Relaxed structures: Pm-3m SrTiO3(110) on I-42d CuAlS2(101)

3 cells of SrTiO3(110) on 2 of CuAlS2(101), with [1-10] along [010]; the film is strained by +0.0% and −4.4% in the plane and +1.6% along its normal. The learned potential PET-MAD placed the film on the substrate, for up to three pairs of terminations. DFT then relaxed up to 6 Å on each side of the interface, with the rest of the substrate held and the rest of the film rigid, and the same atoms of each slab alone.

The interface (16 Al, 16 Cu, 63 O, 32 S, 21 Sr and 21 Ti atoms), relaxed in r2SCAN+rVV10:
169
Lattice="5.2772 0 0 0 11.7037 0 0 0 51.2" pbc="T T F"
S 3.625 3.98 6.639
S 0.986 9.832 6.639
Cu 5.18 2.683 7.249
Cu 2.542 8.535 7.249
Cu 4.951 5.254 7.877
Cu 2.312 11.106 7.877
S 1.429 1.525 8.178
S 4.068 7.377 8.178
Al 2.724 3.387 8.582
Al 0.085 9.239 8.582
S 1.389 5.112 9.295
S 4.028 10.964 9.295
Al 5.268 1.062 9.877
Al 2.629 6.914 9.877
S 3.947 2.801 10.434
S 1.308 8.653 10.434
Cu 5.276 4.571 11.038
Cu 2.637 10.423 11.038
S 1.284 0.474 11.633
S 3.923 6.326 11.633
Cu 2.639 2.234 12.222
Cu 0 8.086 12.222
S 1.319 4.01 12.842
S 3.958 9.862 12.842
Al 2.639 5.755 13.4
Al 0 11.607 13.4
S 3.993 1.663 13.988
S 1.354 7.515 13.988
Al 0 3.424 14.577
Al 2.639 9.276 14.577
S 3.958 5.169 15.135
S 1.319 11.02 15.135
Cu 2.639 1.093 15.755
Cu 0 6.945 15.755
S 1.284 2.853 16.344
S 3.923 8.705 16.344
Cu 2.639 4.614 16.932
Cu 0 10.466 16.932
S 3.958 0.538 17.552
S 1.319 6.39 17.552
Al 0 2.283 18.11
Al 2.639 8.134 18.11
S 3.993 4.043 18.699
S 1.354 9.895 18.699
Al 5.269 5.814 19.284
Al 2.665 11.641 19.31
S 1.304 1.662 19.843
S 3.952 7.548 19.863
Cu 2.531 3.494 20.379
Cu 0.02 9.308 20.483
S 1.269 5.272 21.062
S 3.962 11.073 21.078
Cu 0.088 1.095 21.735
Cu 2.68 6.986 21.694
S 3.968 2.914 22.054
S 1.352 8.757 22.274
Al 5.145 4.689 22.737
Al 2.668 10.522 22.865
S 1.522 0.632 23.485
S 3.879 6.356 23.541
Al 2.733 2.5 23.838
Al 0.12 7.986 24.002
S 1.028 3.807 24.418
S 4.019 9.772 24.504
O 3.508 2.707 25.419
O 0.929 7.212 25.376
O 1.359 10.554 25.817
Sr 2.375 0.861 26.703
O 5.062 0.928 26.676
Ti 4.931 2.818 26.665
Sr 2.415 4.819 26.673
O 4.961 4.882 26.741
Ti 5.175 10.613 26.715
Sr 2.414 8.714 26.815
Ti 5.113 6.768 26.861
O 4.919 8.722 27.057
O 1.228 2.898 27.851
O 3.501 6.718 27.904
O 3.5 10.783 27.993
O 3.854 2.867 28.169
O 0.95 6.72 28.246
O 0.846 10.702 28.388
Sr 5.005 0.909 29.517
O 2.354 0.962 29.525
Ti 2.377 2.862 29.476
O 2.4 4.814 29.491
Sr 5.035 4.775 29.502
Ti 2.436 6.763 29.531
O 2.421 8.704 29.49
Ti 2.396 10.689 29.474
Sr 5.056 8.77 29.581
O 0.994 2.898 30.794
O 3.811 6.748 30.804
O 3.78 10.692 30.839
O 3.647 2.885 30.936
O 1.164 6.771 30.96
O 1.167 10.659 31.024
Sr 2.403 0.922 32.297
O 5.042 0.922 32.297
Ti 5.042 2.873 32.297
Sr 2.403 4.824 32.297
O 5.042 4.824 32.297
Ti 5.042 6.774 32.297
Sr 2.403 8.725 32.297
O 5.042 8.725 32.297
Ti 5.042 10.676 32.297
O 1.084 2.873 33.698
O 3.723 2.873 33.698
O 1.084 6.774 33.698
O 3.723 6.774 33.698
O 1.084 10.676 33.698
O 3.723 10.676 33.698
O 2.403 0.922 35.1
Sr 5.042 0.922 35.1
Ti 2.403 2.873 35.1
O 2.403 4.824 35.1
Sr 5.042 4.824 35.1
Ti 2.403 6.774 35.1
O 2.403 8.725 35.1
Sr 5.042 8.725 35.1
Ti 2.403 10.676 35.1
O 1.084 2.873 36.502
O 3.723 2.873 36.502
O 1.084 6.774 36.502
O 3.723 6.774 36.502
O 1.084 10.676 36.502
O 3.723 10.676 36.502
Sr 2.403 0.922 37.904
O 5.042 0.922 37.904
Ti 5.042 2.873 37.904
Sr 2.403 4.824 37.904
O 5.042 4.824 37.904
Ti 5.042 6.774 37.904
Sr 2.403 8.725 37.904
O 5.042 8.725 37.904
Ti 5.042 10.676 37.904
O 1.084 2.873 39.305
O 3.723 2.873 39.305
O 1.084 6.774 39.305
O 3.723 6.774 39.305
O 1.084 10.676 39.305
O 3.723 10.676 39.305
O 2.396 0.923 40.708
Sr 5.058 0.922 40.655
Ti 2.451 2.873 40.723
O 2.396 4.825 40.708
Sr 5.058 4.823 40.655
Ti 2.451 6.774 40.723
O 2.396 8.726 40.708
Sr 5.058 8.724 40.655
Ti 2.451 10.675 40.723
O 0.911 2.873 41.967
O 0.911 6.774 41.967
O 0.911 10.675 41.967
O 3.575 2.874 42.216
O 3.575 6.776 42.216
O 3.575 10.677 42.216
Sr 2.434 0.925 43.453
Ti 5.263 2.876 43.527
Sr 2.434 4.826 43.453
Ti 5.263 6.777 43.527
Sr 2.434 8.727 43.453
Ti 5.263 10.679 43.527
O 4.892 0.924 43.671
O 4.892 4.825 43.671
O 4.892 8.726 43.671
O 1.396 2.873 44.561
O 1.396 6.775 44.561
O 1.396 10.676 44.561

The strained slab of Pm-3m SrTiO3(110) alone (63 O, 21 Sr and 21 Ti atoms), relaxed in r2SCAN+rVV10:
105
Lattice="5.2772 0 0 0 11.7037 0 0 0 32" pbc="T T F"
O 3.448 2.869 6.558
O 1.387 6.787 6.564
O 1.388 10.654 6.564
O 4.866 8.72 7.457
Sr 2.406 0.918 7.595
O 5.056 0.907 7.552
Ti 4.827 2.868 7.643
Sr 2.405 4.817 7.595
O 5.057 4.83 7.552
Ti 5.264 6.788 7.614
Ti 5.264 10.651 7.614
Sr 2.429 8.719 7.66
O 1.292 2.868 8.788
O 3.544 6.715 8.838
O 3.544 10.725 8.838
O 3.936 2.869 9.224
O 0.891 6.859 9.191
O 0.89 10.581 9.191
O 2.369 0.917 10.379
Sr 5.04 0.898 10.424
Ti 2.359 2.867 10.373
O 2.369 4.819 10.38
Sr 5.04 4.837 10.424
Ti 2.455 6.766 10.37
O 2.462 8.72 10.398
Ti 2.455 10.671 10.37
Sr 5.069 8.719 10.491
O 0.989 2.868 11.69
O 3.789 6.749 11.722
O 3.789 10.691 11.722
O 3.625 2.868 11.881
O 1.156 6.783 11.865
O 1.156 10.657 11.866
Sr 2.413 0.917 13.189
O 5.052 0.917 13.189
Ti 5.052 2.868 13.189
Sr 2.413 4.818 13.189
O 5.052 4.818 13.189
Ti 5.052 6.769 13.189
Sr 2.413 8.72 13.189
O 5.052 8.72 13.189
Ti 5.052 10.67 13.189
O 1.094 2.868 14.591
O 3.732 2.868 14.591
O 1.094 6.769 14.591
O 3.732 6.769 14.591
O 1.094 10.67 14.591
O 3.732 10.67 14.591
O 2.413 0.917 15.992
Sr 5.052 0.917 15.992
Ti 2.413 2.868 15.992
O 2.413 4.818 15.992
Sr 5.052 4.818 15.992
Ti 2.413 6.769 15.992
O 2.413 8.72 15.992
Sr 5.052 8.72 15.992
Ti 2.413 10.67 15.992
O 1.094 2.868 17.394
O 3.732 2.868 17.394
O 1.094 6.769 17.394
O 3.732 6.769 17.394
O 1.094 10.67 17.394
O 3.732 10.67 17.394
Sr 2.413 0.917 18.796
O 5.052 0.917 18.796
Ti 5.052 2.868 18.796
Sr 2.413 4.818 18.796
O 5.052 4.818 18.796
Ti 5.052 6.769 18.796
Sr 2.413 8.72 18.796
O 5.052 8.72 18.796
Ti 5.052 10.67 18.796
O 1.094 2.868 20.198
O 3.732 2.868 20.198
O 1.094 6.769 20.198
O 3.732 6.769 20.198
O 1.094 10.67 20.198
O 3.732 10.67 20.198
Sr 5.067 0.917 21.547
Sr 5.067 4.818 21.547
Sr 5.067 8.719 21.547
O 2.406 0.918 21.601
Ti 2.46 2.868 21.615
O 2.406 4.819 21.601
Ti 2.46 6.769 21.615
O 2.406 8.721 21.601
Ti 2.46 10.67 21.615
O 0.921 2.868 22.859
O 0.921 6.769 22.859
O 0.921 10.67 22.859
O 3.584 2.869 23.108
O 3.584 6.771 23.108
O 3.584 10.672 23.108
Sr 2.444 0.919 24.346
Sr 2.444 4.821 24.346
Sr 2.444 8.722 24.346
Ti 5.273 2.871 24.42
Ti 5.273 6.772 24.42
Ti 5.273 10.673 24.42
O 4.902 0.918 24.564
O 4.902 4.82 24.564
O 4.902 8.721 24.564
O 1.405 2.868 25.453
O 1.405 6.769 25.453
O 1.405 10.671 25.453

The interface (16 Al, 16 Cu, 63 O, 32 S, 21 Sr and 21 Ti atoms), relaxed in r2SCAN+rVV10:
169
Lattice="5.2772 0 0 0 11.7037 0 0 0 51.84" pbc="T T F"
S 1.328 1.626 6.69
S 3.966 7.478 6.69
S 1.307 5.178 7.623
S 3.946 11.03 7.623
Al 2.225 3.203 7.849
Al 4.864 9.055 7.849
Al 0.011 0.973 8.328
Al 2.65 6.825 8.328
S 4.05 2.791 9.032
S 1.412 8.643 9.032
Cu 0.157 4.574 9.491
Cu 2.795 10.426 9.491
S 1.29 0.417 10.145
S 3.929 6.269 10.145
Cu 2.597 2.208 10.694
Cu 5.235 8.059 10.694
S 1.332 4.004 11.371
S 3.97 9.855 11.371
Al 2.639 5.755 11.919
Al 0 11.607 11.919
S 3.993 1.663 12.508
S 1.354 7.515 12.508
Al 0 3.424 13.097
Al 2.639 9.276 13.097
S 3.958 5.169 13.654
S 1.319 11.02 13.654
Cu 2.639 1.093 14.274
Cu 0 6.945 14.274
S 1.284 2.853 14.863
S 3.923 8.705 14.863
Cu 2.639 4.614 15.452
Cu 0 10.466 15.452
S 3.958 0.538 16.072
S 1.319 6.39 16.072
Al 0 2.283 16.629
Al 2.639 8.134 16.629
S 3.993 4.043 17.218
S 1.354 9.895 17.218
Al 0 5.803 17.807
Al 2.639 11.655 17.807
S 1.319 1.696 18.365
S 3.958 7.548 18.365
Cu 2.639 3.472 18.985
Cu 0 9.324 18.985
S 1.31 5.248 19.567
S 3.929 11.069 19.574
Cu 5.262 1.129 20.156
Cu 2.669 7.001 20.199
S 3.959 2.936 20.727
S 1.341 8.764 20.814
Al 0.007 4.653 21.31
Al 2.686 10.48 21.371
S 1.383 0.559 21.874
S 4.102 6.469 21.915
Al 2.629 2.362 22.466
Al 0.162 8.179 22.663
S 1.317 4.138 23.085
S 4.038 9.909 23.128
Cu 4.972 0.247 23.259
Cu 2.469 6.1 23.335
S 3.747 1.796 24.215
Cu 5.012 3.643 24.518
S 1.214 7.502 24.535
Cu 3.201 8.407 24.515
O 4.223 4.146 26.199
O 4.083 8.007 26.219
O 4.152 0.017 26.354
Sr 3.085 2.088 27.131
O 0.566 2.086 27.175
Ti 0.281 7.963 27.245
O 0.638 9.884 27.233
Ti 0.284 0.127 27.349
O 0.549 6.001 27.327
Sr 3.068 6.022 27.273
Ti 0.324 4.05 27.387
Sr 3.078 9.889 27.434
O 2.004 0.186 28.541
O 2.014 4.021 28.468
O 1.921 7.93 28.571
O 4.582 7.988 28.815
O 4.662 0.123 28.939
O 4.635 4.001 28.891
O 3.121 5.982 30.044
Ti 3.059 0.157 30.075
O 3.107 2.1 30.125
Ti 3.055 4.034 30.075
Sr 0.444 6.033 30.107
Ti 3.055 7.939 30.058
O 3.09 9.895 30.097
Sr 0.452 2.071 30.152
Sr 0.447 9.871 30.154
O 1.709 0.139 31.42
O 1.692 4.059 31.386
O 1.743 7.925 31.439
O 4.375 7.934 31.53
O 4.338 0.143 31.583
O 4.33 4.051 31.563
Ti 0.436 0.141 32.884
O 0.436 2.091 32.884
Sr 3.075 2.091 32.884
Ti 0.436 4.042 32.884
O 0.436 5.992 32.884
Sr 3.075 5.992 32.884
Ti 0.436 7.943 32.884
O 0.436 9.893 32.884
Sr 3.075 9.893 32.884
O 1.755 0.141 34.286
O 4.394 0.141 34.286
O 1.755 4.042 34.286
O 4.394 4.042 34.286
O 1.755 7.943 34.286
O 4.394 7.943 34.286
Ti 3.075 0.141 35.688
Sr 0.436 2.091 35.688
O 3.075 2.091 35.688
Ti 3.075 4.042 35.688
Sr 0.436 5.992 35.688
O 3.075 5.992 35.688
Ti 3.075 7.943 35.688
Sr 0.436 9.893 35.688
O 3.075 9.893 35.688
O 1.755 0.141 37.089
O 4.394 0.141 37.089
O 1.755 4.042 37.089
O 4.394 4.042 37.089
O 1.755 7.943 37.089
O 4.394 7.943 37.089
Ti 0.436 0.141 38.491
O 0.436 2.091 38.491
Sr 3.075 2.091 38.491
Ti 0.436 4.042 38.491
O 0.436 5.992 38.491
Sr 3.075 5.992 38.491
Ti 0.436 7.943 38.491
O 0.436 9.893 38.491
Sr 3.075 9.893 38.491
O 1.755 0.141 39.893
O 4.394 0.141 39.893
O 1.755 4.042 39.893
O 4.394 4.042 39.893
O 1.755 7.943 39.893
O 4.394 7.943 39.893
Sr 0.42 2.091 41.242
Sr 0.42 5.992 41.242
Sr 0.42 9.893 41.242
Ti 3.027 0.14 41.31
O 3.082 2.092 41.296
Ti 3.027 4.041 41.31
O 3.082 5.993 41.296
Ti 3.027 7.943 41.31
O 3.082 9.895 41.296
O 4.567 0.14 42.554
O 4.567 4.041 42.554
O 4.567 7.943 42.554
O 1.903 0.142 42.803
O 1.903 4.043 42.803
O 1.903 7.944 42.803
Sr 3.044 2.093 44.041
Sr 3.044 5.994 44.041
Sr 3.044 9.896 44.041
Ti 0.214 0.143 44.115
Ti 0.214 4.045 44.115
Ti 0.214 7.946 44.115
O 0.586 2.092 44.259
O 0.586 5.994 44.259
O 0.586 9.895 44.259
O 4.082 0.141 45.148
O 4.082 4.042 45.148
O 4.082 7.943 45.148
